Relaxed structures: Cmce BaSiN2(010) on P21/c La2Si2O7(011)

2 cells of BaSiN2(010) on 1 of La2Si2O7(011), with [100] along [100]; the film is strained by +4.2% and −3.1% in the plane and −0.8% along its normal. The learned potential PET-MAD placed the film on the substrate, for up to three pairs of terminations. DFT then relaxed up to 6 Å on each side of the interface, with the rest of the substrate held and the rest of the film rigid, and the same atoms of each slab alone.

The interface (32 Ba, 24 La, 64 N, 84 O and 56 Si atoms), relaxed in r2SCAN+rVV10:
260
Lattice="5.4243 0 0 -0.0936 15.7818 0 0 0 57.6" pbc="T T F"
La 4.159 8.813 7.088
La 4.361 2.788 7.294
O 2.598 10.458 7.305
O 1.254 2.454 7.521
O 0.51 7.665 7.747
O -0.059 10.707 7.664
O 4.003 0.796 7.906
La 3.93 12.674 8.297
Si 1.398 10.665 8.398
O 2.923 4.249 8.492
O 0.158 4.462 8.564
O 3.037 7.548 8.612
Si 1.486 3.535 8.696
Si 1.482 7.847 9.038
O 5.3 14.545 8.972
O 1.75 12.05 9.13
Si 4.056 15.571 9.154
O 2.789 14.564 9.287
O 1.398 9.43 9.467
La 4.201 5.778 9.939
O 1.453 2.929 10.239
O 0.997 6.945 10.271
O 4.534 12.316 10.384
O 4.272 0.711 10.502
La 1.281 13.653 10.878
O 3.96 10.018 11.458
Si 1.524 3.777 11.626
O 2.748 4.847 11.624
O 3.736 7.356 11.711
Si 4.138 11.605 11.771
O 0.158 4.639 11.905
Si 4.211 0.273 12.053
Si 3.972 8.756 12.448
O 2.79 12.223 12.437
O -0.082 15.005 12.403
O 2.753 15.262 12.479
La 1.401 6.818 12.603
O -0.044 11.924 12.767
O 1.871 2.879 12.917
O 4.497 1.539 13.008
O 5.337 8.669 13.343
O 2.748 8.839 13.551
La 4.075 3.812 13.742
La 1.358 0.878 13.901
La 4.066 13.662 14.175
La 1.349 10.728 14.334
O 2.677 5.701 14.526
O 0.087 5.87 14.733
O 0.927 13.001 15.069
O 3.553 11.661 15.16
O 0.044 2.616 15.309
La 4.023 7.722 15.474
O 2.634 2.317 15.64
Si 1.452 5.784 15.629
O 2.578 15.059 15.598
O -0.011 15.317 15.674
Si 1.214 14.267 16.023
O 5.299 9.881 16.131
Si 1.278 2.92 16.322
O 1.738 7.153 16.429
Si 3.943 10.743 16.425
O 2.71 9.691 16.534
O 1.448 4.509 16.63
La 4.108 0.986 17.114
O 1.217 13.835 17.586
O 0.888 2.108 17.657
O 4.537 7.585 17.7
O 4.113 11.64 17.771
La 1.317 8.707 18.242
O 3.976 5.184 18.726
O 2.715 0.002 18.822
O 3.686 2.54 18.928
Si 1.388 14.732 18.932
Si 4.147 6.773 19.035
O 0.031 15.594 19.226
Si 4.117 11.208 19.334
Si 3.973 3.909 19.728
O 2.79 7.377 19.717
O 5.342 10.158 19.683
O 2.753 10.415 19.759
La 1.401 1.971 19.883
O 5.38 7.077 20.047
O 1.778 13.814 20.197
O 4.404 12.474 20.288
O 5.337 3.823 20.623
O 2.748 3.993 20.831
La 3.982 14.747 21.022
La 1.264 11.813 21.181
La 4.066 8.816 21.455
La 1.349 5.881 21.614
O 2.677 0.854 21.806
O 0.087 1.024 22.013
O 0.927 8.154 22.349
O 3.553 6.814 22.44
O -0.049 13.551 22.589
La 4.023 2.875 22.754
Si 1.449 0.948 22.894
O 2.578 10.213 22.878
O 0.005 10.462 22.881
O 2.538 13.251 22.852
Si 1.213 9.421 23.299
O 5.265 5.048 23.434
Si 1.215 13.885 23.548
O 1.671 2.327 23.679
O 2.651 4.838 23.72
Si 3.893 5.887 23.721
O 1.392 15.463 23.896
La 4.085 11.869 24.321
O 1.097 9.05 24.884
O 0.779 13.125 24.889
O 4.349 2.963 25.126
O 3.941 6.703 25.135
La 1.313 3.869 25.51
O 3.492 13.73 25.649
O 2.601 10.976 25.938
O 4.429 0.528 26.061
Si 1.303 10.029 26.185
Si 4.104 2.111 26.476
O 0.082 11.062 26.467
Si 4.027 6.163 26.685
Si 3.986 14.854 26.665
O -0.006 5.348 26.872
La 1.569 12.903 26.911
O 2.583 2.225 27.022
O 2.656 5.379 27.076
O 5.29 2.488 27.517
O 1.5 9.182 27.542
O 5.268 14.425 27.577
O 2.754 14.929 27.735
O 4.186 7.353 27.78
La 1.201 7.088 28.077
La 1.151 0.637 28.235
Ba 1.118 3.504 29.709
Ba 0.968 10.709 29.693
Ba 3.833 14.054 30.015
Ba 3.809 6.242 30.152
N 2.462 0.834 30.536
N 5.24 0.783 30.548
N 3.877 3.403 30.549
N 1.065 6.115 30.583
N 3.721 11.218 30.599
N 1.106 14.005 30.559
N 2.413 8.614 30.765
N 5.128 8.648 30.872
Si 3.861 1.701 31.041
Si 3.739 9.573 31.232
Si 1.071 15.68 31.176
Si 1.069 7.768 31.316
Si 1.069 13.487 32.242
Si 3.831 3.803 32.256
Si 1.089 5.546 32.32
Si 3.746 11.76 32.289
N 3.844 2.11 32.8
N 2.451 4.663 32.774
N 5.118 12.644 32.79
N 5.141 4.72 32.857
N 3.737 10.092 32.937
N 2.415 12.656 32.87
N 1.055 15.199 32.861
N 1.107 7.199 32.96
Ba 1.121 2.208 33.534
Ba 3.803 7.286 33.638
Ba 1.044 10.19 33.561
Ba 3.765 15.134 33.598
Ba 3.822 3.297 35.536
Ba 1.085 6.12 35.538
Ba 3.775 11.188 35.536
Ba 1.038 14.011 35.538
N 1.117 3.32 36.221
N 3.791 6.095 36.224
N 1.07 11.211 36.221
N 3.744 13.986 36.224
N 2.477 0.761 36.307
N 5.19 0.762 36.279
N 2.43 8.652 36.307
N 5.143 8.653 36.279
Si 1.116 1.639 36.828
Si 3.792 7.776 36.832
Si 1.069 9.53 36.828
Si 3.745 15.667 36.832
Si 1.103 3.831 37.922
Si 3.802 5.584 37.924
Si 1.056 11.722 37.922
Si 3.755 13.475 37.924
N 5.161 4.701 38.442
N 5.114 12.592 38.442
N 1.103 2.149 38.53
N 2.448 4.714 38.479
N 3.805 7.267 38.532
N 1.057 10.04 38.53
N 2.401 12.605 38.479
N 3.759 15.157 38.532
Ba 3.822 2.17 39.218
Ba 1.085 7.247 39.214
Ba 3.775 10.061 39.218
Ba 1.038 15.138 39.214
Ba 1.11 3.297 41.178
Ba 3.797 6.12 41.18
Ba 1.063 11.188 41.178
Ba 3.75 14.011 41.18
N 2.478 0.762 41.921
N 5.189 0.761 41.95
N 3.829 3.32 41.863
N 1.079 6.095 41.866
N 2.431 8.653 41.921
N 5.142 8.652 41.95
N 3.782 11.211 41.863
N 1.032 13.986 41.866
Si 3.828 1.639 42.47
Si 1.08 7.776 42.474
Si 3.781 9.53 42.47
Si 1.033 15.667 42.474
Si 3.815 3.831 43.564
Si 1.09 5.584 43.566
Si 3.768 11.722 43.564
Si 1.043 13.475 43.566
N 2.449 4.701 44.084
N 5.16 4.714 44.121
N 2.402 12.592 44.084
N 5.113 12.605 44.121
N 3.816 2.149 44.172
N 1.093 7.267 44.174
N 3.769 10.04 44.172
N 1.046 15.157 44.174
Ba 1.11 2.17 44.86
Ba 3.797 7.247 44.856
Ba 1.063 10.061 44.86
Ba 3.75 15.138 44.856
Ba 3.824 3.304 46.813
Ba 1.085 6.143 46.822
Ba 3.777 11.195 46.813
Ba 1.038 14.033 46.822
N 5.19 0.778 47.527
N 1.117 3.316 47.504
N 3.791 6.132 47.506
N 5.143 8.669 47.527
N 1.07 11.207 47.504
N 3.744 14.023 47.506
N 2.476 0.775 47.571
N 2.429 8.666 47.571
Si 1.114 1.635 48.112
Si 3.795 7.812 48.113
Si 1.067 9.526 48.112
Si 3.748 15.703 48.113
Si 1.104 3.808 49.207
Si 3.805 5.637 49.208
Si 1.057 11.699 49.207
Si 3.758 13.528 49.208
N 2.452 4.725 49.7
N 5.164 4.72 49.667
N 2.405 12.616 49.7
N 5.118 12.611 49.667
N 1.097 2.131 49.815
N 3.808 7.315 49.816
N 1.05 10.022 49.815
N 3.761 15.206 49.816
Ba 3.818 2.45 50.529
Ba 1.092 6.997 50.526
Ba 3.772 10.341 50.529
Ba 1.045 14.888 50.526

The strained slab of Cmce BaSiN2(010) alone (32 Ba, 64 N and 32 Si atoms), relaxed in r2SCAN+rVV10:
128
Lattice="5.4243 0 0 -0.0936 15.7818 0 0 0 34.56" pbc="T T F"
Ba 1.126 3.049 7.045
Ba 3.804 6.32 7.046
Ba 1.078 10.94 7.045
Ba 3.757 14.211 7.046
N 3.842 3.326 7.661
N 1.083 6.042 7.66
N 3.795 11.217 7.661
N 1.037 13.933 7.661
N 2.489 0.736 7.792
N 5.202 0.741 7.826
N 2.442 8.628 7.791
N 5.154 8.632 7.827
Si 3.838 1.647 8.272
Si 1.09 7.72 8.272
Si 3.79 9.538 8.272
Si 1.044 15.611 8.272
Si 3.821 3.822 9.366
Si 1.092 5.545 9.365
Si 3.776 11.713 9.366
Si 1.048 13.436 9.366
N 2.448 4.671 9.893
N 5.161 4.696 9.94
N 2.406 12.566 9.894
N 5.119 12.582 9.94
N 3.823 2.147 9.98
N 1.103 7.22 9.979
N 3.775 10.038 9.98
N 1.055 15.111 9.979
Ba 1.112 2.155 10.674
Ba 3.804 7.207 10.68
Ba 1.065 10.046 10.674
Ba 3.758 15.098 10.68
Ba 3.823 3.263 12.62
Ba 1.086 6.086 12.621
Ba 3.777 11.154 12.62
Ba 1.04 13.977 12.621
N 1.118 3.286 13.304
N 3.792 6.061 13.308
N 1.071 11.177 13.304
N 3.745 13.952 13.308
N 2.478 0.727 13.391
N 5.191 0.728 13.362
N 2.431 8.618 13.391
N 5.145 8.619 13.362
Si 1.117 1.605 13.912
Si 3.794 7.742 13.915
Si 1.071 9.496 13.912
Si 3.747 15.633 13.915
Si 1.104 3.797 15.006
Si 3.803 5.55 15.008
Si 1.058 11.688 15.006
Si 3.756 13.441 15.008
N 5.163 4.667 15.526
N 5.116 12.558 15.526
N 1.105 2.115 15.613
N 2.449 4.68 15.562
N 3.807 7.233 15.616
N 1.058 10.006 15.613
N 2.402 12.571 15.562
N 3.76 15.123 15.616
Ba 3.824 2.136 16.301
Ba 1.086 7.213 16.298
Ba 3.777 10.027 16.301
Ba 1.039 15.104 16.298
Ba 1.111 3.263 18.262
Ba 3.799 6.086 18.264
Ba 1.065 11.154 18.262
Ba 3.752 13.977 18.264
N 3.83 3.286 18.946
N 1.08 6.061 18.95
N 3.784 11.177 18.946
N 1.033 13.952 18.95
N 2.479 0.728 19.004
N 5.19 0.727 19.033
N 2.433 8.619 19.004
N 5.144 8.618 19.033
Si 3.83 1.605 19.554
Si 1.082 7.742 19.557
Si 3.783 9.496 19.554
Si 1.035 15.633 19.557
Si 3.817 3.797 20.648
Si 1.091 5.55 20.649
Si 3.77 11.688 20.648
Si 1.044 13.441 20.649
N 2.451 4.667 21.168
N 5.161 4.68 21.204
N 2.404 12.558 21.168
N 5.114 12.571 21.204
N 3.817 2.115 21.255
N 1.095 7.233 21.258
N 3.77 10.006 21.255
N 1.048 15.123 21.258
Ba 1.111 2.136 21.943
Ba 3.798 7.213 21.94
Ba 1.065 10.027 21.943
Ba 3.752 15.104 21.94
Ba 3.825 3.27 23.896
Ba 1.086 6.109 23.905
Ba 3.778 11.161 23.896
Ba 1.039 13.999 23.905
N 5.191 0.744 24.611
N 1.119 3.282 24.587
N 3.792 6.098 24.589
N 5.145 8.635 24.611
N 1.072 11.173 24.587
N 3.746 13.989 24.589
N 2.478 0.741 24.654
N 2.431 8.632 24.654
Si 1.115 1.601 25.195
Si 3.797 7.778 25.197
Si 1.069 9.492 25.195
Si 3.75 15.669 25.197
Si 1.105 3.774 26.291
Si 3.806 5.603 26.292
Si 1.059 11.665 26.291
Si 3.759 13.494 26.292
N 2.454 4.691 26.784
N 5.166 4.686 26.75
N 2.407 12.582 26.784
N 5.119 12.577 26.75
N 1.098 2.097 26.899
N 3.81 7.281 26.9
N 1.051 9.988 26.899
N 3.763 15.172 26.9
Ba 3.82 2.416 27.612
Ba 1.093 6.963 27.609
Ba 3.773 10.307 27.612
Ba 1.047 14.854 27.609
